Relaxed structures: R-3m RbLuO2(10-14) on P4mm BaTiO3(210)

3 cells of RbLuO2(10-14) on 2 of BaTiO3(210), with [12-3-1] along [001]; the film is strained by −2.1% and −3.6% in the plane and +1.8% along its normal. The learned potential PET-MAD placed the film on the substrate, for up to three pairs of terminations. DFT then relaxed up to 6 Å on each side of the interface, with the rest of the substrate held and the rest of the film rigid, and the same atoms of each slab alone.

The strained slab of R-3m RbLuO2(10-14) alone (24 Lu, 48 O and 24 Rb atoms), relaxed in r2SCAN+rVV10:
96
Lattice="-8.0758 0 0 -4.0379 -8.891 0 0 0 33.6" pbc="T T F"
Rb -7.715 -6.524 7.415
Rb -9.062 -3.561 7.401
Rb -2.332 -0.597 7.405
O -10.498 -5.954 7.744
O -3.768 -2.99 7.744
O -5.115 -0.027 7.744
Lu -11.062 -7.995 8.083
Lu -4.331 -5.031 8.084
Lu -5.678 -2.068 8.084
O -5.033 -7.132 8.195
O -6.379 -4.168 8.195
O -7.725 -1.205 8.195
O -11.146 -8.032 10.183
O -4.416 -5.068 10.184
O -5.762 -2.105 10.183
Rb -8.366 -8.607 10.406
Lu -5.099 -7.16 10.446
Rb -9.713 -5.642 10.408
Lu -6.446 -4.196 10.446
Rb -2.983 -2.679 10.408
Lu -7.792 -1.233 10.445
O -7.054 -6.255 10.755
O -8.4 -3.292 10.756
O -1.67 -0.328 10.756
O -5.045 -7.123 12.69
O -6.391 -4.159 12.69
O -7.736 -1.196 12.69
Rb -10.423 -7.752 12.992
Lu -7.057 -6.26 12.984
Rb -3.693 -4.788 12.992
Lu -8.403 -3.297 12.984
Rb -5.039 -1.825 12.992
Lu -1.673 -0.333 12.984
O -7.725 -8.372 13.288
O -9.071 -5.409 13.288
O -2.341 -2.445 13.288
O -7.064 -6.234 15.232
O -8.41 -3.271 15.232
O -1.68 -0.307 15.232
Lu -7.731 -8.335 15.526
Rb -4.367 -6.863 15.534
Lu -9.077 -5.371 15.526
Rb -5.713 -3.899 15.534
Lu -2.347 -2.408 15.526
Rb -7.059 -0.936 15.534
O -9.745 -7.483 15.83
O -3.015 -4.52 15.83
O -4.361 -1.556 15.83
O -7.737 -8.309 17.775
O -9.083 -5.345 17.775
O -2.354 -2.382 17.775
Lu -9.75 -7.446 18.069
Rb -6.386 -5.974 18.076
Lu -3.02 -4.482 18.069
Rb -7.732 -3.01 18.076
Lu -4.366 -1.519 18.069
Rb -1.002 -0.047 18.076
O -3.688 -6.595 18.372
O -5.034 -3.631 18.372
O -6.38 -0.667 18.372
O -9.757 -7.42 20.317
O -3.027 -4.456 20.317
O -4.373 -1.493 20.317
Rb -7.06 -8.049 20.619
Lu -3.694 -6.557 20.611
Rb -8.405 -5.085 20.619
Lu -5.04 -3.594 20.611
Rb -1.676 -2.122 20.619
Lu -6.386 -0.63 20.611
O -4.362 -8.669 20.915
O -5.708 -5.706 20.915
O -7.054 -2.742 20.915
O -3.677 -6.561 22.851
O -5.022 -3.598 22.851
O -6.369 -0.634 22.851
Lu -4.3 -8.626 23.186
Lu -5.646 -5.662 23.186
Lu -6.992 -2.698 23.186
Rb -9.12 -7.184 23.25
Rb -2.39 -4.22 23.25
Rb -3.736 -1.257 23.25
O -6.344 -7.761 23.438
O -7.69 -4.797 23.438
O -0.96 -1.833 23.438
O -4.339 -8.641 25.438
O -5.685 -5.677 25.438
O -7.031 -2.713 25.438
Lu -6.418 -7.795 25.568
Lu -7.764 -4.831 25.568
Lu -1.034 -1.867 25.568
O -8.332 -6.872 25.913
O -9.678 -3.908 25.913
O -2.948 -0.945 25.913
Rb -3.018 -6.297 26.328
Rb -4.364 -3.333 26.328
Rb -5.71 -0.369 26.328

The interface (22 Ba, 24 Lu, 114 O, 24 Rb and 22 Ti atoms), relaxed in r2SCAN+rVV10:
206
Lattice="-8.0758 0 0 -4.0379 -8.891 0 0 0 53.76" pbc="T T F"
O -8.236 -6.29 6.865
O -4.198 -6.29 6.865
Ti -10.056 -6.02 7.297
Ti -6.018 -6.02 7.297
O -6.081 -1.599 7.308
O -2.043 -1.599 7.308
Ba -8.084 -0.079 7.946
Ba -4.046 -0.079 7.946
O -6.101 -4.453 8.043
O -2.063 -4.453 8.043
O -10.162 -7.11 8.698
O -6.124 -7.11 8.698
Ti -5.993 -2.558 8.753
Ti -1.955 -2.558 8.753
O -8.168 -2.629 8.979
O -4.13 -2.629 8.979
Ba -8.071 -5.245 9.886
Ba -4.033 -5.245 9.886
O -6.126 -0.833 9.856
O -2.088 -0.833 9.856
O -8.183 -7.985 10.649
O -4.145 -7.985 10.649
Ti -10.019 -8.071 10.786
Ti -5.981 -8.071 10.786
O -6.108 -3.618 10.799
O -2.07 -3.618 10.799
O -10.153 -6.266 11.572
O -6.115 -6.266 11.572
Ba -8.065 -1.837 11.567
Ba -4.027 -1.837 11.567
Ti -10.026 -4.446 12.5
O -8.161 -4.446 12.5
Ti -5.989 -4.446 12.5
O -4.123 -4.446 12.5
O -6.101 0 12.5
O -2.063 0 12.5
Ba -8.063 -7.113 13.389
Ba -4.025 -7.113 13.389
O -6.101 -2.667 13.389
O -2.064 -2.667 13.389
O -10.139 -5.335 14.278
O -6.101 -5.335 14.278
O -8.161 -0.889 14.278
Ti -5.989 -0.889 14.278
O -4.123 -0.889 14.278
Ti -1.951 -0.889 14.278
O -10.139 -8.002 15.167
O -6.101 -8.002 15.167
Ba -8.063 -3.556 15.167
Ba -4.025 -3.556 15.167
Ti -10.026 -6.224 16.056
O -8.161 -6.224 16.056
Ti -5.989 -6.224 16.056
O -4.123 -6.224 16.056
O -6.101 -1.778 16.056
O -2.063 -1.778 16.056
O -6.101 -4.446 16.945
O -2.064 -4.446 16.945
Ba -8.063 0 16.945
Ba -4.025 0 16.945
O -10.139 -7.113 17.834
O -6.101 -7.113 17.834
O -8.161 -2.667 17.834
Ti -5.988 -2.667 17.834
O -4.123 -2.667 17.834
Ti -1.951 -2.667 17.834
Ba -8.063 -5.335 18.723
Ba -4.025 -5.335 18.723
O -6.101 -0.889 18.723
O -2.064 -0.889 18.723
Ti -10.026 -8.002 19.612
O -8.161 -8.002 19.612
Ti -5.988 -8.002 19.612
O -4.123 -8.002 19.612
O -6.101 -3.556 19.612
O -2.064 -3.556 19.612
O -10.142 -6.208 20.487
O -6.105 -6.202 20.522
Ba -8.088 -1.752 20.511
Ba -4.026 -1.754 20.529
Ti -5.966 -4.399 21.348
O -10.123 -8.868 21.357
O -6.097 -8.853 21.366
Ti -10.013 -4.422 21.359
O -8.168 -4.45 21.425
O -4.133 -4.443 21.423
Ba -4.068 -7.151 22.25
Ba -8.083 -7.168 22.26
O -6.094 -2.697 22.252
O -2.046 -2.711 22.314
O -10.14 -5.399 23.118
O -8.082 -0.908 23.137
Ti -6.164 -0.946 23.19
O -4.02 -0.943 23.182
O -6.088 -5.301 23.262
Ti -2.113 -0.962 23.265
O -10.071 -8.104 24.101
O -6.032 -8.054 24.205
Ba -8.108 -3.558 24.153
Ba -4.085 -3.575 24.325
Ti -10.172 -6.151 24.786
Ti -6.151 -6.181 24.856
O -6.151 -1.769 24.856
O -2.009 -1.715 24.933
O -8.025 -6.435 25.035
O -3.957 -6.432 24.992
O -9.967 -4.663 25.691
Ba -8.072 -0.058 25.703
Ba -4.261 -0.21 25.76
O -5.907 -4.899 26.118
O -9.992 -8.217 27.697
Rb -1.777 -2.844 27.713
Rb -8.318 -5.667 27.778
O -4.526 -2.179 27.934
Lu -5.121 -4.312 28.237
O -3.151 -5.119 28.388
Rb -6.926 -8.676 28.629
Lu -3.618 -7.123 28.617
Lu -6.394 -1.34 28.558
O -7.09 -3.34 28.733
O -0.312 -0.389 28.661
O -5.649 -6.421 28.755
O -5.092 -4.251 30.618
O -3.639 -7.239 30.715
O -6.357 -1.266 30.651
Rb -2.261 -4.798 30.879
Lu -7.064 -3.412 30.932
Rb -3.634 -1.983 30.868
Rb -8.997 -7.764 30.985
Lu -5.672 -6.289 30.977
Lu -0.32 -0.429 30.994
O -6.322 -8.412 31.266
O -7.666 -5.464 31.284
O -9.018 -2.458 31.297
O -5.657 -6.311 33.214
O -7.003 -3.348 33.214
O -0.273 -0.384 33.214
Lu -6.323 -8.412 33.508
Rb -11.035 -6.94 33.516
Lu -7.669 -5.449 33.508
Rb -4.305 -3.977 33.516
Lu -9.015 -2.485 33.508
Rb -5.651 -1.013 33.516
O -8.337 -7.561 33.812
O -9.683 -4.597 33.812
O -2.953 -1.633 33.812
O -6.33 -8.386 35.756
O -7.676 -5.423 35.756
O -9.022 -2.459 35.756
Lu -8.343 -7.524 36.05
Rb -4.979 -6.051 36.058
Lu -9.689 -4.56 36.05
Rb -6.325 -3.088 36.058
Lu -2.959 -1.596 36.05
Rb -7.671 -0.124 36.058
O -10.357 -6.672 36.354
O -3.627 -3.708 36.354
O -4.973 -0.745 36.354
O -8.35 -7.497 38.299
O -9.695 -4.534 38.299
O -2.966 -1.57 38.299
Rb -5.652 -8.126 38.601
Lu -10.362 -6.635 38.593
Rb -6.998 -5.162 38.601
Lu -3.632 -3.671 38.593
Rb -8.344 -2.199 38.601
Lu -4.978 -0.707 38.593
O -11.03 -8.747 38.897
O -4.3 -5.783 38.897
O -5.646 -2.819 38.897
O -10.369 -6.608 40.841
O -3.639 -3.645 40.841
O -4.985 -0.681 40.841
Lu -11.036 -8.709 41.135
Rb -7.672 -7.237 41.143
Lu -4.306 -5.746 41.135
Rb -9.018 -4.274 41.143
Lu -5.652 -2.782 41.135
Rb -2.288 -1.31 41.143
O -4.974 -7.858 41.439
O -6.32 -4.894 41.439
O -7.666 -1.931 41.439
O -11.018 -8.713 43.375
O -4.289 -5.75 43.375
O -5.635 -2.786 43.375
Lu -4.912 -7.814 43.711
Lu -6.258 -4.85 43.711
Lu -7.604 -1.887 43.711
Rb -9.732 -6.372 43.775
Rb -3.002 -3.409 43.775
Rb -4.348 -0.445 43.775
O -6.956 -6.949 43.963
O -8.302 -3.985 43.963
O -1.572 -1.022 43.963
O -4.951 -7.829 45.962
O -6.297 -4.866 45.962
O -7.643 -1.902 45.962
Lu -7.03 -6.983 46.092
Lu -8.376 -4.019 46.092
Lu -1.646 -1.056 46.092
O -8.944 -6.06 46.437
O -2.214 -3.097 46.437
O -3.56 -0.133 46.437
Rb -10.36 -8.449 46.852
Rb -3.63 -5.485 46.852
Rb -4.976 -2.521 46.852
